Relaxed structures from a DFT study of an adlayer of OH on Cu(111)

They can include metastable forms and reference structures, such as a clean host or a free molecule. Learned potentials proposed many of the starting structures, and made any amorphous part.

A slab (Cu64H8O8), relaxed in rev-vdW-DF2 with the first 32 atoms held:
80
Lattice="10.2041 0 0 -5.102 8.837 0 0 0 22.5" pbc="T T F"
Cu 1.276 0.736 6
Cu 3.826 0.736 6
Cu 6.378 0.736 6
Cu 8.929 0.736 6
Cu 0 2.946 6
Cu 2.551 2.946 6
Cu 5.102 2.946 6
Cu 7.653 2.946 6
Cu -1.276 5.155 6
Cu 1.275 5.155 6
Cu 3.826 5.155 6
Cu 6.378 5.155 6
Cu -2.551 7.364 6
Cu 0 7.364 6
Cu 2.551 7.364 6
Cu 5.102 7.364 6
Cu 0 0 8.083
Cu 2.551 0 8.083
Cu 5.102 0 8.083
Cu 7.653 0 8.083
Cu -1.276 2.209 8.083
Cu 1.275 2.209 8.083
Cu 3.826 2.209 8.083
Cu 6.378 2.209 8.083
Cu -2.551 4.418 8.083
Cu 0 4.418 8.083
Cu 2.551 4.418 8.083
Cu 5.102 4.418 8.083
Cu -3.827 6.628 8.083
Cu -1.276 6.628 8.083
Cu 1.276 6.628 8.083
Cu 3.826 6.628 8.083
Cu 2.508 1.446 10.146
Cu 7.655 1.521 10.146
Cu -1.274 3.73 10.146
Cu 3.784 3.655 10.146
Cu 0.002 5.94 10.146
Cu 5.059 5.864 10.146
Cu -3.869 8.073 10.146
Cu 1.277 8.149 10.146
Cu -0.036 1.444 10.174
Cu 5.108 1.517 10.172
Cu 1.24 3.653 10.174
Cu 6.384 3.727 10.172
Cu -2.545 5.936 10.172
Cu 2.515 5.862 10.174
Cu -1.269 8.145 10.172
Cu 3.791 8.071 10.174
Cu 8.838 0.625 12.225
Cu 1.1 0.65 12.216
Cu 3.879 0.868 12.223
Cu 6.365 0.929 12.213
Cu -0.09 2.834 12.225
Cu 2.375 2.859 12.216
Cu 5.155 3.077 12.222
Cu 7.641 3.138 12.213
Cu 1.185 5.043 12.225
Cu 3.651 5.069 12.216
Cu -1.288 5.347 12.213
Cu 6.43 5.287 12.223
Cu 2.461 7.252 12.225
Cu 4.926 7.278 12.216
Cu -2.498 7.496 12.222
Cu -0.012 7.556 12.213
O 3.129 1.861 13.749
O 4.405 4.071 13.749
O 5.68 6.28 13.749
O -3.248 8.489 13.749
O 7.586 0.732 13.75
O -1.342 2.941 13.751
O -0.067 5.15 13.751
O 1.209 7.359 13.751
H 2.408 0.359 14.169
H 7.918 1.565 14.174
H 3.683 2.568 14.169
H -1.011 3.774 14.174
H 4.959 4.778 14.169
H 0.265 5.983 14.174
H -3.97 6.987 14.169
H 1.54 8.193 14.174

A slab (Cu64H8O8), relaxed in rev-vdW-DF2 with the first 32 atoms held:
80
Lattice="10.2041 0 0 -5.102 8.837 0 0 0 22.5" pbc="T T F"
Cu 1.276 0.736 6
Cu 3.826 0.736 6
Cu 6.378 0.736 6
Cu 8.929 0.736 6
Cu 0 2.946 6
Cu 2.551 2.946 6
Cu 5.102 2.946 6
Cu 7.653 2.946 6
Cu -1.276 5.155 6
Cu 1.275 5.155 6
Cu 3.826 5.155 6
Cu 6.378 5.155 6
Cu -2.551 7.364 6
Cu 0 7.364 6
Cu 2.551 7.364 6
Cu 5.102 7.364 6
Cu 0 0 8.083
Cu 2.551 0 8.083
Cu 5.102 0 8.083
Cu 7.653 0 8.083
Cu -1.276 2.209 8.083
Cu 1.275 2.209 8.083
Cu 3.826 2.209 8.083
Cu 6.378 2.209 8.083
Cu -2.551 4.418 8.083
Cu 0 4.418 8.083
Cu 2.551 4.418 8.083
Cu 5.102 4.418 8.083
Cu -3.827 6.628 8.083
Cu -1.276 6.628 8.083
Cu 1.276 6.628 8.083
Cu 3.826 6.628 8.083
Cu 2.541 1.47 10.136
Cu 1.258 3.692 10.133
Cu -0.008 5.901 10.148
Cu 5.092 5.876 10.137
Cu -3.818 8.11 10.15
Cu -1.249 8.108 10.128
Cu -0.023 1.462 10.173
Cu 5.098 1.503 10.235
Cu 7.64 1.465 10.19
Cu -1.29 3.684 10.173
Cu 3.825 3.662 10.177
Cu 6.356 3.696 10.197
Cu -2.545 5.887 10.184
Cu 2.535 5.895 10.177
Cu 1.299 8.13 10.151
Cu 3.851 8.092 10.158
Cu 0.078 7.364 12.143
Cu 1.223 0.661 12.221
Cu 3.767 0.762 12.205
Cu -0.082 2.935 12.191
Cu 2.529 2.952 12.15
Cu 7.702 2.997 12.204
Cu 1.282 5.165 12.224
Cu 3.769 5.158 12.179
Cu 2.616 7.332 12.207
Cu 5.152 7.327 12.165
Cu -2.456 7.36 12.166
Cu 6.307 0.688 12.303
Cu 8.923 0.701 12.259
Cu -1.262 5.171 12.272
Cu 6.43 5.187 12.258
Cu 5.012 2.989 12.387
O 1.242 2.231 13.48
O 6.527 2.243 13.558
O -2.134 8.524 13.725
O 4.063 4.125 13.799
O 0.042 5.141 13.763
O 5.822 6.375 13.81
O 3.298 8.361 13.807
O 0.502 8.13 13.907
H 0.086 6.016 14.208
H -3.65 6.883 14.221
H 4.034 7.887 14.246
H -1.282 8.32 14.188
H 4.712 4.662 14.304
H 1.407 8.038 14.278
H 1.338 2.36 14.441
H 6.566 2.118 14.523

A slab (Cu64H10O10), relaxed in rev-vdW-DF2 with the first 32 atoms held:
84
Lattice="10.2041 0 0 -5.102 8.837 0 0 0 22.5" pbc="T T F"
Cu 1.276 0.736 6
Cu 3.826 0.736 6
Cu 6.378 0.736 6
Cu 8.929 0.736 6
Cu 0 2.946 6
Cu 2.551 2.946 6
Cu 5.102 2.946 6
Cu 7.653 2.946 6
Cu -1.276 5.155 6
Cu 1.275 5.155 6
Cu 3.826 5.155 6
Cu 6.378 5.155 6
Cu -2.551 7.364 6
Cu 0 7.364 6
Cu 2.551 7.364 6
Cu 5.102 7.364 6
Cu 0 0 8.083
Cu 2.551 0 8.083
Cu 5.102 0 8.083
Cu 7.653 0 8.083
Cu -1.276 2.209 8.083
Cu 1.275 2.209 8.083
Cu 3.826 2.209 8.083
Cu 6.378 2.209 8.083
Cu -2.551 4.418 8.083
Cu 0 4.418 8.083
Cu 2.551 4.418 8.083
Cu 5.102 4.418 8.083
Cu -3.827 6.628 8.083
Cu -1.276 6.628 8.083
Cu 1.276 6.628 8.083
Cu 3.826 6.628 8.083
Cu -0.019 1.455 10.144
Cu 2.546 1.492 10.143
Cu -1.299 3.684 10.124
Cu 3.806 3.697 10.142
Cu -3.812 8.086 10.149
Cu -1.239 8.115 10.105
Cu 7.653 1.445 10.184
Cu 5.11 1.481 10.156
Cu 1.243 3.705 10.177
Cu 6.335 3.696 10.168
Cu -2.554 5.872 10.158
Cu 0.013 5.911 10.204
Cu 2.517 5.899 10.193
Cu 5.123 5.906 10.193
Cu 1.275 8.086 10.185
Cu 3.842 8.096 10.232
Cu 1.28 0.761 12.135
Cu -0.062 2.92 12.133
Cu 7.573 2.904 12.146
Cu -2.393 7.301 12.1
Cu 6.343 0.701 12.198
Cu 3.818 0.762 12.173
Cu 2.504 2.934 12.184
Cu 5.017 2.934 12.196
Cu -1.244 5.125 12.168
Cu 3.811 5.17 12.16
Cu 2.504 7.349 12.262
Cu 5.291 7.36 12.319
Cu 8.906 0.734 12.386
Cu 1.299 5.138 12.375
Cu 6.457 5.163 12.354
O -1.628 8.284 13.588
O -0.169 5.788 13.707
O 4.796 5.845 13.657
O -0.648 2.227 13.847
O 7.223 3.94 13.762
O 3.358 8.171 13.829
O -4.135 8.667 13.792
O 1.986 3.753 13.864
Cu 0.344 7.594 13.881
O 6.131 0.473 14.128
O 4.789 2.69 14.08
H -2.446 8.499 14.118
H -1.427 2.729 14.182
H 1.233 3.229 14.218
H 6.382 3.621 14.191
H 4.318 6.501 14.216
H 0.202 0.188 14.289
H 2.662 8.664 14.33
H 5.474 1.197 14.373
H 3.951 3.083 14.4
H -0.066 5.217 14.491

A slab (Cu64H10O10), relaxed in rev-vdW-DF2 with the first 32 atoms held:
84
Lattice="10.2041 0 0 -5.102 8.837 0 0 0 22.5" pbc="T T F"
Cu 1.276 0.736 6
Cu 3.826 0.736 6
Cu 6.378 0.736 6
Cu 8.929 0.736 6
Cu 0 2.946 6
Cu 2.551 2.946 6
Cu 5.102 2.946 6
Cu 7.653 2.946 6
Cu -1.276 5.155 6
Cu 1.275 5.155 6
Cu 3.826 5.155 6
Cu 6.378 5.155 6
Cu -2.551 7.364 6
Cu 0 7.364 6
Cu 2.551 7.364 6
Cu 5.102 7.364 6
Cu 0 0 8.083
Cu 2.551 0 8.083
Cu 5.102 0 8.083
Cu 7.653 0 8.083
Cu -1.276 2.209 8.083
Cu 1.275 2.209 8.083
Cu 3.826 2.209 8.083
Cu 6.378 2.209 8.083
Cu -2.551 4.418 8.083
Cu 0 4.418 8.083
Cu 2.551 4.418 8.083
Cu 5.102 4.418 8.083
Cu -3.827 6.628 8.083
Cu -1.276 6.628 8.083
Cu 1.276 6.628 8.083
Cu 3.826 6.628 8.083
Cu -0.019 1.52 10.15
Cu 2.529 1.503 10.148
Cu 3.828 3.668 10.146
Cu 6.363 3.668 10.13
Cu 2.532 5.938 10.15
Cu 5.08 5.922 10.148
Cu -3.825 8.086 10.146
Cu -1.29 8.086 10.13
Cu 5.1 1.441 10.177
Cu 7.64 1.439 10.177
Cu -1.296 3.697 10.175
Cu 1.322 3.721 10.196
Cu -2.553 5.859 10.177
Cu -0.013 5.857 10.177
Cu 1.255 8.116 10.175
Cu 3.873 8.139 10.196
Cu 1.251 0.753 12.107
Cu 3.802 5.171 12.107
Cu 3.742 0.639 12.159
Cu 5.065 2.92 12.175
Cu 7.575 2.935 12.154
Cu 0.06 3.029 12.157
Cu 6.293 5.057 12.159
Cu -2.588 7.338 12.175
Cu -0.078 7.354 12.154
Cu 2.611 7.447 12.157
Cu 8.905 0.887 12.307
Cu 1.251 5.306 12.307
Cu 6.223 0.675 12.418
Cu 2.544 2.85 12.359
Cu -1.43 5.094 12.418
Cu 5.095 7.269 12.359
O 0.137 0.045 13.544
O 2.688 4.463 13.544
O 2.834 1.352 13.737
O 5.385 5.77 13.737
O 5.406 1.986 13.824
O 8.078 2.074 13.84
O -0.382 3.945 13.797
O -2.247 6.405 13.824
O 0.425 6.493 13.84
O 2.169 8.363 13.797
H 3.648 1.641 14.225
H 6.271 2.214 14.243
H -1.438 2.694 14.199
H 6.199 6.06 14.225
H -1.382 6.633 14.243
H 1.113 7.112 14.199
H 7.831 0.19 14.257
H 0.178 4.608 14.257
H 0.6 0.173 14.394
H 3.151 4.592 14.394

A slab (Cu64H10O10), relaxed in rev-vdW-DF2 with the first 32 atoms held:
84
Lattice="10.2041 0 0 -5.102 8.837 0 0 0 22.5" pbc="T T F"
Cu 1.276 0.736 6
Cu 3.826 0.736 6
Cu 6.378 0.736 6
Cu 8.929 0.736 6
Cu 0 2.946 6
Cu 2.551 2.946 6
Cu 5.102 2.946 6
Cu 7.653 2.946 6
Cu -1.276 5.155 6
Cu 1.275 5.155 6
Cu 3.826 5.155 6
Cu 6.378 5.155 6
Cu -2.551 7.364 6
Cu 0 7.364 6
Cu 2.551 7.364 6
Cu 5.102 7.364 6
Cu 0 0 8.083
Cu 2.551 0 8.083
Cu 5.102 0 8.083
Cu 7.653 0 8.083
Cu -1.276 2.209 8.083
Cu 1.275 2.209 8.083
Cu 3.826 2.209 8.083
Cu 6.378 2.209 8.083
Cu -2.551 4.418 8.083
Cu 0 4.418 8.083
Cu 2.551 4.418 8.083
Cu 5.102 4.418 8.083
Cu -3.827 6.628 8.083
Cu -1.276 6.628 8.083
Cu 1.276 6.628 8.083
Cu 3.826 6.628 8.083
Cu 5.082 1.447 10.149
Cu -1.266 3.705 10.118
Cu 3.796 3.661 10.128
Cu -2.571 5.865 10.149
Cu -3.857 8.079 10.128
Cu 1.285 8.123 10.118
Cu -0.025 1.485 10.163
Cu 2.548 1.459 10.218
Cu 7.678 1.493 10.177
Cu 1.293 3.704 10.186
Cu 6.344 3.694 10.164
Cu 0.024 5.912 10.177
Cu 2.526 5.903 10.163
Cu 5.1 5.878 10.218
Cu -1.309 8.112 10.164
Cu 3.844 8.123 10.186
Cu 1.218 0.657 12.139
Cu -0.046 3.007 12.144
Cu 5.081 2.955 12.127
Cu 7.677 3.028 12.14
Cu 3.769 5.076 12.138
Cu -2.572 7.374 12.127
Cu 0.024 7.446 12.14
Cu 2.505 7.425 12.145
Cu 6.384 0.816 12.151
Cu -1.269 5.235 12.151
Cu 2.431 2.877 12.324
Cu 4.983 7.295 12.324
Cu 3.73 0.68 12.449
Cu 8.906 0.848 12.441
Cu 1.253 5.267 12.441
Cu 6.281 5.098 12.45
O 4.007 2.397 13.624
O -3.646 6.816 13.624
O 0.236 0.509 13.791
O 7.306 1.009 13.844
O 0.939 2.952 13.8
O 7.171 3.884 13.818
O 2.787 4.928 13.791
O -0.348 5.426 13.844
O 3.49 7.37 13.8
O -0.482 8.303 13.818
H 0.437 1.404 14.184
H 7.228 1.924 14.2
H 3.703 3.099 14.242
H -2.319 4.406 14.246
H 2.99 5.823 14.183
H -0.426 6.341 14.201
H -3.95 7.518 14.242
H 0.231 8.825 14.246
H 0.917 3.799 14.291
H 3.469 8.218 14.291

A slab (Cu64H10O10), relaxed in rev-vdW-DF2 with the first 32 atoms held:
84
Lattice="10.2041 0 0 -5.102 8.837 0 0 0 22.5" pbc="T T F"
Cu 1.276 0.736 6
Cu 3.826 0.736 6
Cu 6.378 0.736 6
Cu 8.929 0.736 6
Cu 0 2.946 6
Cu 2.551 2.946 6
Cu 5.102 2.946 6
Cu 7.653 2.946 6
Cu -1.276 5.155 6
Cu 1.275 5.155 6
Cu 3.826 5.155 6
Cu 6.378 5.155 6
Cu -2.551 7.364 6
Cu 0 7.364 6
Cu 2.551 7.364 6
Cu 5.102 7.364 6
Cu 0 0 8.083
Cu 2.551 0 8.083
Cu 5.102 0 8.083
Cu 7.653 0 8.083
Cu -1.276 2.209 8.083
Cu 1.275 2.209 8.083
Cu 3.826 2.209 8.083
Cu 6.378 2.209 8.083
Cu -2.551 4.418 8.083
Cu 0 4.418 8.083
Cu 2.551 4.418 8.083
Cu 5.102 4.418 8.083
Cu -3.827 6.628 8.083
Cu -1.276 6.628 8.083
Cu 1.276 6.628 8.083
Cu 3.826 6.628 8.083
Cu -0.001 1.505 10.14
Cu 5.068 1.465 10.111
Cu 7.625 1.458 10.116
Cu -1.304 3.687 10.147
Cu 1.267 3.691 10.145
Cu 2.571 5.869 10.117
Cu 1.274 8.056 10.128
Cu 3.889 8.116 10.134
Cu 2.539 1.493 10.157
Cu 3.834 3.703 10.173
Cu 6.385 3.696 10.163
Cu -2.583 5.907 10.245
Cu -0.039 5.913 10.197
Cu -3.807 8.099 10.22
Cu -1.255 8.078 10.204
Cu 5.094 5.916 10.285
Cu 6.313 0.668 12.087
Cu 8.899 0.733 12.143
Cu 5.091 2.838 12.139
Cu 1.288 5.172 12.119
Cu 2.621 7.383 12.058
Cu 3.8 0.778 12.182
Cu 1.241 0.862 12.178
Cu 7.636 2.831 12.197
Cu 2.529 2.941 12.224
Cu 0.013 2.999 12.208
Cu -1.338 5.118 12.231
Cu 6.333 4.937 12.338
Cu -2.345 7.396 12.333
Cu 3.785 5.091 12.35
Cu 5.16 7.538 12.482
Cu 0.149 7.29 12.612
O -3.655 6.484 13.491
O 3.594 6.692 13.592
O 8.232 1.628 13.764
O 5.821 3.547 13.777
O -0.787 3.974 13.752
O -1.764 8.727 13.824
O 0.617 0.309 13.904
O 3.071 3.789 13.861
O 0.934 5.91 13.895
O 0.94 8.802 13.851
H 7.453 1.131 14.123
H 2.464 0.139 14.213
H -1.393 3.321 14.178
H 0.237 5.302 14.247
H 5.183 0.207 14.267
H -0.141 0.822 14.26
H 4.996 3.793 14.259
H 2.344 4.307 14.268
H 2.884 6.64 14.269
H -3.714 6.526 14.462

A slab (Cu64H12O12), relaxed in rev-vdW-DF2 with the first 32 atoms held:
88
Lattice="10.2041 0 0 -5.102 8.837 0 0 0 22.5" pbc="T T F"
Cu 1.276 0.736 6
Cu 3.826 0.736 6
Cu 6.378 0.736 6
Cu 8.929 0.736 6
Cu 0 2.946 6
Cu 2.551 2.946 6
Cu 5.102 2.946 6
Cu 7.653 2.946 6
Cu -1.276 5.155 6
Cu 1.275 5.155 6
Cu 3.826 5.155 6
Cu 6.378 5.155 6
Cu -2.551 7.364 6
Cu 0 7.364 6
Cu 2.551 7.364 6
Cu 5.102 7.364 6
Cu 0 0 8.083
Cu 2.551 0 8.083
Cu 5.102 0 8.083
Cu 7.653 0 8.083
Cu -1.276 2.209 8.083
Cu 1.275 2.209 8.083
Cu 3.826 2.209 8.083
Cu 6.378 2.209 8.083
Cu -2.551 4.418 8.083
Cu 0 4.418 8.083
Cu 2.551 4.418 8.083
Cu 5.102 4.418 8.083
Cu -3.827 6.628 8.083
Cu -1.276 6.628 8.083
Cu 1.276 6.628 8.083
Cu 3.826 6.628 8.083
Cu 1.279 3.669 10.116
Cu 2.559 5.863 10.137
Cu -1.283 8.136 10.136
Cu 1.278 8.091 10.118
Cu -0.025 1.455 10.152
Cu 2.548 1.486 10.196
Cu 5.093 1.464 10.189
Cu 7.637 1.496 10.241
Cu -1.308 3.705 10.164
Cu 3.848 3.685 10.193
Cu 6.365 3.696 10.203
Cu -2.528 5.906 10.157
Cu -0.027 5.882 10.151
Cu 5.1 5.91 10.161
Cu -3.83 8.126 10.15
Cu 3.807 8.111 10.159
Cu -0.035 2.944 12.097
Cu 1.263 5.12 12.131
Cu -0.065 7.337 12.129
Cu -2.509 7.405 12.147
Cu 6.312 0.546 12.228
Cu 2.552 3.022 12.206
Cu 6.483 5.331 12.191
Cu 2.5 7.303 12.163
Cu 5.136 7.409 12.185
Cu 8.928 0.644 12.314
Cu 1.202 0.827 12.291
Cu 5.139 2.788 12.282
Cu 7.659 3.092 12.317
Cu 3.778 5.21 12.28
Cu 3.795 0.746 12.354
Cu -1.218 5.185 12.431
O 5.238 4.426 13.342
O 7.541 1.462 13.412
O 2.409 0.256 13.696
O 0.206 2.134 13.789
O 0.29 5.366 13.757
O 2.934 6.267 13.755
O -3.073 6.552 13.84
O 0.537 8.082 13.796
O 4.566 8.282 13.823
O 4.721 1.727 13.896
O -2.108 4.113 13.958
H 1.058 2.538 14.149
O 2.552 3.279 14.098
H 0.485 6.264 14.126
H -2.805 8.186 14.103
H 5.151 0.005 14.209
H 3.59 6.875 14.186
H 0.045 0.085 14.287
H 3.944 2.227 14.275
H -1.303 3.704 14.348
H 5.319 4.424 14.314
H -2.592 5.787 14.251
H 7.528 1.412 14.386
H 2.464 4.215 14.37

A slab (Cu64H12O12), relaxed in rev-vdW-DF2 with the first 32 atoms held:
88
Lattice="10.2041 0 0 -5.102 8.837 0 0 0 22.5" pbc="T T F"
Cu 1.276 0.736 6
Cu 3.826 0.736 6
Cu 6.378 0.736 6
Cu 8.929 0.736 6
Cu 0 2.946 6
Cu 2.551 2.946 6
Cu 5.102 2.946 6
Cu 7.653 2.946 6
Cu -1.276 5.155 6
Cu 1.275 5.155 6
Cu 3.826 5.155 6
Cu 6.378 5.155 6
Cu -2.551 7.364 6
Cu 0 7.364 6
Cu 2.551 7.364 6
Cu 5.102 7.364 6
Cu 0 0 8.083
Cu 2.551 0 8.083
Cu 5.102 0 8.083
Cu 7.653 0 8.083
Cu -1.276 2.209 8.083
Cu 1.275 2.209 8.083
Cu 3.826 2.209 8.083
Cu 6.378 2.209 8.083
Cu -2.551 4.418 8.083
Cu 0 4.418 8.083
Cu 2.551 4.418 8.083
Cu 5.102 4.418 8.083
Cu -3.827 6.628 8.083
Cu -1.276 6.628 8.083
Cu 1.276 6.628 8.083
Cu 3.826 6.628 8.083
Cu -0.016 1.495 10.136
Cu 2.559 1.495 10.142
Cu -1.286 3.708 10.148
Cu 2.531 5.889 10.148
Cu 5.073 5.868 10.124
Cu -3.816 8.123 10.133
Cu 3.802 8.11 10.139
Cu 5.137 1.469 10.17
Cu 7.66 1.475 10.166
Cu 3.829 3.646 10.19
Cu 1.287 3.685 10.174
Cu 6.367 3.679 10.184
Cu -2.583 5.92 10.175
Cu -0.029 5.905 10.171
Cu -1.287 8.104 10.198
Cu 1.258 8.086 10.194
Cu 1.274 0.766 12.124
Cu 5.089 7.367 12.059
Cu 6.453 0.69 12.234
Cu 9.005 0.69 12.229
Cu 3.86 0.787 12.164
Cu 7.647 2.947 12.217
Cu -0.008 2.986 12.197
Cu 3.796 5.122 12.171
Cu 6.273 5.118 12.219
Cu -1.357 5.213 12.197
Cu 1.233 5.172 12.203
Cu 2.626 7.315 12.241
Cu 5.141 2.889 12.331
Cu -0.066 7.41 12.321
Cu -2.556 7.496 12.337
Cu 2.554 2.923 12.36
O 6.229 6.68 13.496
O 8.834 2.119 13.586
O 6.486 3.753 13.645
O 1.302 6.795 13.609
O 0.65 4.063 13.723
O 3.924 8.047 13.685
O 1.711 1.568 13.765
O 4.45 1.709 13.836
O 3.327 4.244 13.785
O -1.335 7.89 13.845
H 8.088 1.684 14.108
H 7.223 4.306 14.099
H -0.175 4.497 14.119
O -1.632 5.173 14.1
O 6.783 0.558 14.151
H 1.003 2.107 14.183
H 2.471 4.518 14.191
H 5.658 7.015 14.223
H 1.334 7.635 14.155
H -1.284 8.799 14.224
H 3.83 2.336 14.27
H 3.237 8.468 14.26
H -1.642 6.095 14.441
H 6.017 1.055 14.522

A slab (Cu64H12O12), relaxed in rev-vdW-DF2 with the first 32 atoms held:
88
Lattice="10.2041 0 0 -5.102 8.837 0 0 0 22.5" pbc="T T F"
Cu 1.276 0.736 6
Cu 3.826 0.736 6
Cu 6.378 0.736 6
Cu 8.929 0.736 6
Cu 0 2.946 6
Cu 2.551 2.946 6
Cu 5.102 2.946 6
Cu 7.653 2.946 6
Cu -1.276 5.155 6
Cu 1.275 5.155 6
Cu 3.826 5.155 6
Cu 6.378 5.155 6
Cu -2.551 7.364 6
Cu 0 7.364 6
Cu 2.551 7.364 6
Cu 5.102 7.364 6
Cu 0 0 8.083
Cu 2.551 0 8.083
Cu 5.102 0 8.083
Cu 7.653 0 8.083
Cu -1.276 2.209 8.083
Cu 1.275 2.209 8.083
Cu 3.826 2.209 8.083
Cu 6.378 2.209 8.083
Cu -2.551 4.418 8.083
Cu 0 4.418 8.083
Cu 2.551 4.418 8.083
Cu 5.102 4.418 8.083
Cu -3.827 6.628 8.083
Cu -1.276 6.628 8.083
Cu 1.276 6.628 8.083
Cu 3.826 6.628 8.083
Cu 1.279 3.667 10.117
Cu 2.559 5.862 10.137
Cu -1.283 8.135 10.136
Cu 1.279 8.089 10.118
Cu -0.025 1.454 10.152
Cu 2.548 1.484 10.195
Cu 5.093 1.463 10.188
Cu 7.638 1.495 10.24
Cu -1.308 3.704 10.164
Cu 3.848 3.684 10.192
Cu 6.366 3.695 10.203
Cu -2.528 5.905 10.158
Cu -0.027 5.88 10.15
Cu 5.101 5.909 10.161
Cu -3.83 8.124 10.151
Cu 3.807 8.111 10.16
Cu -0.035 2.942 12.098
Cu 1.264 5.118 12.132
Cu -0.065 7.333 12.127
Cu -2.509 7.402 12.148
Cu 6.313 0.543 12.225
Cu 2.553 3.019 12.206
Cu 6.482 5.329 12.191
Cu 2.5 7.301 12.166
Cu 5.135 7.407 12.186
Cu 8.927 0.644 12.315
Cu 1.201 0.824 12.289
Cu 5.139 2.783 12.282
Cu 7.66 3.091 12.318
Cu 3.779 5.207 12.278
Cu 3.796 0.742 12.352
Cu -1.218 5.184 12.432
O 5.237 4.42 13.341
O 7.537 1.46 13.412
O 2.409 0.246 13.69
O 0.207 2.127 13.788
O 0.291 5.362 13.758
O 2.935 6.26 13.757
O -3.08 6.545 13.84
O 0.537 8.077 13.795
O 4.563 8.28 13.824
O 4.719 1.72 13.896
O -2.107 4.112 13.96
H 1.06 2.529 14.149
O 2.552 3.272 14.099
H 0.487 6.26 14.127
H -2.809 8.178 14.101
H 5.152 0.001 14.207
H 3.589 6.868 14.188
H 0.04 0.088 14.286
H 3.942 2.222 14.274
H 5.314 4.417 14.314
H -2.603 5.777 14.251
H 7.523 1.407 14.386
H -1.301 3.708 14.35
H 2.465 4.209 14.37

A slab (Cu64H12O12), relaxed in rev-vdW-DF2 with the first 32 atoms held:
88
Lattice="10.2041 0 0 -5.102 8.837 0 0 0 22.5" pbc="T T F"
Cu 1.276 0.736 6
Cu 3.826 0.736 6
Cu 6.378 0.736 6
Cu 8.929 0.736 6
Cu 0 2.946 6
Cu 2.551 2.946 6
Cu 5.102 2.946 6
Cu 7.653 2.946 6
Cu -1.276 5.155 6
Cu 1.275 5.155 6
Cu 3.826 5.155 6
Cu 6.378 5.155 6
Cu -2.551 7.364 6
Cu 0 7.364 6
Cu 2.551 7.364 6
Cu 5.102 7.364 6
Cu 0 0 8.083
Cu 2.551 0 8.083
Cu 5.102 0 8.083
Cu 7.653 0 8.083
Cu -1.276 2.209 8.083
Cu 1.275 2.209 8.083
Cu 3.826 2.209 8.083
Cu 6.378 2.209 8.083
Cu -2.551 4.418 8.083
Cu 0 4.418 8.083
Cu 2.551 4.418 8.083
Cu 5.102 4.418 8.083
Cu -3.827 6.628 8.083
Cu -1.276 6.628 8.083
Cu 1.276 6.628 8.083
Cu 3.826 6.628 8.083
Cu 1.279 3.667 10.117
Cu 2.558 5.861 10.137
Cu -1.283 8.135 10.136
Cu 1.279 8.09 10.118
Cu -0.024 1.453 10.152
Cu 2.548 1.484 10.195
Cu 5.093 1.463 10.189
Cu 7.638 1.494 10.241
Cu -1.308 3.704 10.165
Cu 3.848 3.683 10.192
Cu 6.365 3.694 10.203
Cu -2.528 5.905 10.157
Cu -0.027 5.88 10.151
Cu 5.1 5.908 10.161
Cu -3.83 8.124 10.151
Cu 3.807 8.11 10.16
Cu -0.036 2.942 12.097
Cu 1.263 5.117 12.133
Cu -0.064 7.333 12.128
Cu -2.509 7.402 12.148
Cu 6.313 0.543 12.227
Cu 2.552 3.019 12.206
Cu 6.482 5.329 12.19
Cu 2.5 7.301 12.165
Cu 5.135 7.405 12.184
Cu 8.928 0.641 12.318
Cu 1.201 0.823 12.291
Cu 5.139 2.783 12.282
Cu 7.659 3.09 12.32
Cu 3.778 5.206 12.28
Cu 3.795 0.742 12.354
Cu -1.219 5.184 12.434
O 5.238 4.421 13.341
O 7.539 1.458 13.414
O 2.41 0.248 13.694
O 0.208 2.127 13.786
O 0.29 5.361 13.76
O 2.934 6.26 13.755
O -3.075 6.545 13.839
O 0.536 8.077 13.795
O 4.566 8.275 13.825
O 4.72 1.721 13.897
O -2.109 4.111 13.962
H 1.06 2.53 14.147
O 2.552 3.271 14.099
H 0.487 6.259 14.127
H -2.805 8.178 14.103
H 3.589 6.867 14.187
H 0.047 8.836 14.208
H 0.048 0.075 14.289
H 3.943 2.223 14.274
H 5.316 4.417 14.314
H -2.597 5.778 14.251
H 7.52 1.405 14.387
H -1.304 3.705 14.353
H 2.466 4.207 14.37
